Relaxed surfaces of ZnNi2Fe5Sb16 (P2/m)

Miller indices refer to the conventional cell with roughly a = 11.3 Å, b = 3.5 Å, c = 13.0 Å, beta = 90.3°. A slab's termination, or an adsorbate's site, needn't be the most stable one. Unless it was free, the lattice is the bulk crystal's, which may come from another functional.

A (001) slab (10 Fe, 4 Ni, 32 Sb and 2 Zn atoms, net moment 2.1 μB), relaxed in r2SCAN with the first 30 atoms held:
48
Lattice="3.4631 0 0 0 11.355 0 0 0 38.9742" pbc="T T F"
Fe 1.732 2.782 11.404
Fe 1.732 8.418 11.436
Sb 0 4.46 12.325
Sb 0 10.138 12.323
Sb 1.732 1.65 13.741
Sb 1.732 7.327 13.727
Fe 0 5.615 14.658
Ni 0 11.293 14.658
Sb 1.732 3.904 15.59
Sb 1.732 9.581 15.576
Sb 0 1.093 16.994
Sb 0 6.77 16.992
Fe 1.732 2.813 17.881
Fe 1.732 8.448 17.913
Sb 0 10.131 18.716
Sb 0 4.506 18.799
Sb 1.732 1.828 20.175
Sb 1.732 7.272 20.233
Ni 0 5.595 21.176
Zn 0 11.272 21.176
Sb 1.732 3.918 22.119
Sb 1.732 9.362 22.177
Sb 0 1.059 23.636
Sb 0 6.683 23.553
Fe 1.732 2.741 24.44
Fe 1.732 8.376 24.472
Sb 0 4.419 25.361
Sb 0 10.097 25.358
Sb 1.732 1.609 26.776
Sb 1.732 7.285 26.762
Sb 1.732 1.814 6.823
Sb 1.732 6.997 7.203
Zn 0 0.111 8.169
Ni 0 5.536 8.358
Sb 1.732 9.317 8.944
Sb 1.732 3.753 8.985
Sb 0 6.746 10.534
Sb 0 1.092 10.606
Fe 0 5.591 27.712
Ni 0 11.253 27.677
Sb 1.732 3.87 28.575
Sb 1.732 9.581 28.558
Sb 0 0.854 30.148
Sb 0 6.545 30.213
Fe 1.732 2.729 30.877
Fe 1.732 8.438 30.874
Sb 0 4.314 32.116
Sb 0 10.037 32.075

A (001) slab (10 Fe, 4 Ni, 32 Sb and 2 Zn atoms, net moment 1 μB), relaxed in r2SCAN with the first 35 atoms held:
48
Lattice="3.4631 0 0 0 11.355 0 0 0 41.294" pbc="T T F"
Sb 0 4.502 11.324
Sb 1.732 1.691 12.74
Sb 1.732 7.368 12.726
Fe 0 5.657 13.658
Ni 0 11.334 13.658
Sb 1.732 3.945 14.589
Sb 1.732 9.622 14.576
Sb 0 1.134 15.993
Sb 0 6.812 15.991
Fe 1.732 2.855 16.88
Fe 1.732 8.49 16.912
Sb 0 10.172 17.715
Sb 0 4.548 17.798
Sb 1.732 1.869 19.175
Sb 1.732 7.313 19.232
Ni 0 5.636 20.175
Zn 0 11.314 20.175
Sb 1.732 3.959 21.119
Sb 1.732 9.403 21.176
Sb 0 1.1 22.635
Sb 0 6.724 22.553
Fe 1.732 2.782 23.439
Fe 1.732 8.418 23.471
Sb 0 4.46 24.36
Sb 0 10.138 24.357
Sb 1.732 1.65 25.775
Sb 1.732 7.327 25.761
Fe 0 5.615 26.693
Ni 0 11.293 26.693
Sb 1.732 3.904 27.625
Sb 1.732 9.581 27.611
Sb 0 1.093 29.029
Sb 0 6.77 29.026
Fe 1.732 2.813 29.915
Fe 1.732 8.448 29.947
Sb 1.732 8.56 7.477
Zn 0 10.215 8.599
Sb 0 1.365 9.214
Sb 0 6.822 9.401
Fe 1.732 8.547 10.335
Fe 1.732 2.81 10.43
Sb 0 10.257 11.331
Sb 0 4.493 30.802
Sb 0 10.164 30.935
Sb 1.732 1.933 32.348
Sb 1.732 7.253 32.251
Ni 0 5.612 32.989
Sb 1.732 4.146 34.23

A (10-1) slab (20 Fe, 8 Ni, 64 Sb and 4 Zn atoms), relaxed in r2SCAN with the first 52 atoms held:
96
Lattice="3.4631 0 0 0 34.5206 0 0 0 31.7253" pbc="T T F"
Sb 1.732 15.655 11.436
Sb 1.732 32.915 11.436
Sb 1.732 6.946 11.632
Sb 1.732 24.207 11.632
Sb 1.732 4.108 11.936
Sb 1.732 12.781 11.926
Sb 1.732 21.369 11.936
Sb 1.732 30.041 11.926
Sb 0 1.213 13.085
Sb 0 18.473 13.085
Sb 0 9.831 13.162
Sb 0 27.091 13.162
Ni 0 3.721 13.821
Ni 0 12.352 13.821
Fe 1.732 16.67 13.761
Ni 0 20.982 13.821
Ni 0 29.612 13.821
Fe 1.732 33.93 13.761
Fe 1.732 8.033 13.88
Fe 1.732 25.294 13.88
Sb 0 14.872 14.48
Sb 0 32.133 14.48
Sb 0 6.23 14.557
Sb 0 23.49 14.557
Sb 1.732 3.335 15.706
Sb 1.732 11.923 15.716
Sb 1.732 20.595 15.706
Sb 1.732 29.183 15.716
Sb 1.732 0.497 16.01
Sb 1.732 17.757 16.01
Sb 1.732 9.048 16.206
Sb 1.732 26.309 16.206
Sb 0 14.654 17.358
Sb 0 31.914 17.358
Sb 0 6.111 17.452
Sb 0 23.371 17.452
Zn 0 0 18.109
Fe 1.732 4.316 18.115
Fe 0 8.63 18.109
Fe 1.732 12.945 18.102
Zn 0 17.26 18.109
Fe 1.732 21.576 18.115
Fe 0 25.89 18.109
Fe 1.732 30.205 18.102
Sb 0 11.149 18.766
Sb 0 28.41 18.766
Sb 0 2.606 18.859
Sb 0 19.866 18.859
Sb 1.732 8.212 20.012
Sb 1.732 25.472 20.012
Sb 1.732 16.764 20.208
Sb 1.732 34.024 20.208
Sb 1.732 1.98 7.149
Sb 1.732 19.24 7.149
Sb 1.732 16.368 7.538
Sb 1.732 33.628 7.538
Sb 0 4.847 8.386
Sb 0 22.107 8.386
Sb 0 13.492 8.943
Sb 0 30.752 8.943
Fe 1.732 3.161 9.489
Fe 0 16.019 9.496
Fe 1.732 20.421 9.489
Fe 0 33.279 9.496
Zn 0 7.2 9.566
Fe 1.732 11.706 9.573
Zn 0 24.46 9.566
Fe 1.732 28.966 9.573
Sb 0 1.309 10.127
Sb 0 9.825 10.053
Sb 0 18.57 10.127
Sb 0 27.085 10.053
Sb 1.732 5.379 20.434
Sb 1.732 22.64 20.434
Sb 1.732 13.927 20.479
Sb 1.732 31.188 20.479
Sb 0 11.029 21.729
Sb 0 28.289 21.729
Sb 0 2.503 21.896
Sb 0 19.763 21.896
Ni 0 5.035 22.124
Ni 0 22.295 22.124
Ni 0 13.519 22.334
Ni 0 30.779 22.334
Fe 1.732 9.209 22.414
Fe 1.732 26.469 22.414
Fe 1.732 0.595 22.467
Fe 1.732 17.855 22.467
Sb 0 7.345 23.034
Sb 0 24.606 23.034
Sb 0 16.024 23.114
Sb 0 33.284 23.114
Sb 1.732 13.138 24.242
Sb 1.732 30.399 24.242
Sb 1.732 10.28 24.755
Sb 1.732 27.54 24.755

A (101) slab (20 Fe, 8 Ni, 64 Sb and 4 Zn atoms), relaxed in r2SCAN with the first 48 atoms held:
96
Lattice="3.4631 0 0 0 34.6294 0 0 0 30.8622" pbc="T T F"
Sb 0 2.663 11.393
Sb 0 11.396 11.416
Sb 0 19.978 11.393
Sb 0 28.711 11.416
Sb 1.732 5.463 12.504
Sb 1.732 22.778 12.504
Sb 1.732 14.303 12.608
Sb 1.732 31.618 12.608
Fe 1.732 3.087 13.272
Zn 0 7.474 13.283
Fe 1.732 11.861 13.294
Fe 0 16.131 13.283
Fe 1.732 20.401 13.272
Zn 0 24.789 13.283
Fe 1.732 29.176 13.294
Fe 0 33.446 13.283
Sb 1.732 0.644 13.959
Sb 1.732 17.959 13.959
Sb 1.732 9.485 14.063
Sb 1.732 26.8 14.063
Sb 0 3.552 15.151
Sb 0 12.284 15.174
Sb 0 20.866 15.151
Sb 0 29.599 15.174
Sb 0 15.135 15.689
Sb 0 32.45 15.689
Sb 0 6.373 15.762
Sb 0 23.688 15.762
Sb 1.732 0.735 16.873
Sb 1.732 9.397 16.916
Sb 1.732 18.05 16.873
Sb 1.732 26.711 16.916
Ni 0 2.553 17.558
Fe 1.732 6.876 17.557
Ni 0 11.211 17.558
Fe 1.732 15.546 17.558
Ni 0 19.868 17.558
Fe 1.732 24.19 17.557
Ni 0 28.525 17.558
Fe 1.732 32.861 17.558
Sb 1.732 4.371 18.242
Sb 1.732 13.025 18.199
Sb 1.732 21.686 18.242
Sb 1.732 30.339 18.199
Sb 0 7.287 19.426
Sb 0 16.048 19.353
Sb 0 24.601 19.426
Sb 0 33.363 19.353
Sb 0 8.307 7.033
Sb 0 25.622 7.033
Sb 0 15.722 7.376
Sb 0 33.037 7.376
Sb 1.732 10.729 8.198
Sb 1.732 28.043 8.198
Sb 1.732 1.992 8.39
Sb 1.732 19.307 8.39
Fe 1.732 8.165 8.965
Fe 1.732 16.807 8.981
Fe 1.732 25.48 8.965
Fe 1.732 34.122 8.981
Ni 0 3.682 9.126
Ni 0 12.414 9.136
Ni 0 20.996 9.126
Ni 0 29.729 9.136
Sb 1.732 5.544 9.526
Sb 1.732 22.859 9.526
Sb 1.732 14.226 9.607
Sb 1.732 31.541 9.607
Sb 0 8.605 10.804
Sb 0 25.92 10.804
Sb 0 17.14 10.884
Sb 0 34.454 10.884
Sb 0 1.503 19.879
Sb 0 10.132 19.914
Sb 0 18.818 19.879
Sb 0 27.446 19.914
Sb 1.732 13.026 21.245
Sb 1.732 30.341 21.245
Sb 1.732 4.345 21.278
Sb 1.732 21.66 21.278
Fe 1.732 1.79 21.792
Fe 0 6.25 21.812
Fe 1.732 10.488 21.823
Zn 0 15.193 21.838
Fe 1.732 19.105 21.792
Fe 0 23.565 21.812
Fe 1.732 27.803 21.823
Zn 0 32.508 21.838
Sb 1.732 8.035 22.463
Sb 1.732 25.349 22.463
Sb 1.732 16.88 23.284
Sb 1.732 34.195 23.284
Sb 0 11.476 23.442
Sb 0 28.791 23.442
Sb 0 2.076 23.693
Sb 0 19.391 23.693

A (10-2) slab (20 Fe, 8 Ni, 64 Sb and 4 Zn atoms, net moment 0.8 μB), relaxed in r2SCAN with the first 44 atoms held:
96
Lattice="3.4631 0 0 0 52.2987 0 0 0 25.6009" pbc="T T F"
Sb 1.732 17.463 10.98
Sb 1.732 43.613 10.98
Sb 1.732 4.258 11.151
Sb 0 14.09 11.237
Sb 1.732 30.407 11.151
Sb 0 40.239 11.237
Sb 0 1.066 11.351
Sb 0 10.317 11.417
Fe 1.732 12.231 11.379
Fe 1.732 25.282 11.44
Sb 0 27.215 11.351
Sb 0 36.467 11.417
Fe 1.732 38.38 11.379
Fe 1.732 51.431 11.44
Sb 0 23.356 11.489
Sb 0 49.505 11.489
Sb 1.732 7.134 11.631
Sb 1.732 20.244 11.624
Sb 1.732 33.283 11.631
Sb 1.732 46.393 11.624
Ni 0 3.231 12.8
Zn 0 16.306 12.8
Ni 0 29.38 12.8
Zn 0 42.455 12.8
Sb 1.732 12.368 13.977
Sb 1.732 25.478 13.97
Sb 1.732 38.517 13.977
Sb 1.732 51.627 13.97
Sb 0 9.255 14.112
Sb 0 35.405 14.112
Sb 0 5.396 14.25
Fe 1.732 7.33 14.16
Fe 1.732 20.381 14.222
Sb 0 22.294 14.184
Sb 0 31.546 14.25
Fe 1.732 33.479 14.16
Fe 1.732 46.53 14.222
Sb 0 48.444 14.184
Sb 1.732 2.204 14.45
Sb 0 18.522 14.364
Sb 1.732 28.354 14.45
Sb 0 44.671 14.364
Sb 1.732 15.148 14.62
Sb 1.732 41.298 14.62
Zn 0 0.004 7.551
Ni 0 39.153 7.607
Sb 1.732 35.129 8.136
Sb 1.732 9.117 8.196
Sb 1.732 48.139 8.241
Sb 1.732 22.152 8.323
Sb 0 19.185 8.387
Sb 0 45.259 8.431
Sb 0 6.066 8.528
Sb 0 15.22 8.481
Fe 1.732 17.222 8.48
Sb 0 28.128 8.52
Sb 0 32.047 8.531
Sb 0 41.421 8.486
Fe 1.732 43.356 8.506
Sb 0 2.318 8.569
Fe 1.732 4.194 8.601
Fe 1.732 30.117 8.594
Sb 1.732 11.993 8.826
Sb 1.732 37.982 8.835
Sb 1.732 25.042 8.911
Sb 1.732 50.898 8.903
Fe 0 34.255 9.92
Fe 0 8.174 9.952
Ni 0 21.229 10.025
Ni 0 47.348 10.012
Ni 0 11.436 15.595
Ni 0 37.513 15.571
Fe 0 24.506 15.68
Fe 0 50.593 15.655
Sb 1.732 7.887 16.7
Sb 1.732 33.697 16.689
Sb 1.732 20.705 16.767
Sb 1.732 46.865 16.766
Fe 1.732 2.28 17.002
Sb 0 4.155 17.034
Fe 1.732 28.642 17.003
Sb 0 0.41 17.06
Fe 1.732 15.509 17.111
Sb 0 17.504 17.143
Sb 0 26.714 17.075
Sb 0 30.632 17.076
Fe 1.732 41.457 17.106
Sb 0 43.408 17.107
Sb 0 13.575 17.162
Sb 0 39.521 17.216
Sb 1.732 36.59 17.276
Sb 1.732 10.648 17.362
Sb 1.732 23.569 17.433
Sb 1.732 49.723 17.446
Zn 0 6.474 18.042
Ni 0 45.679 17.984
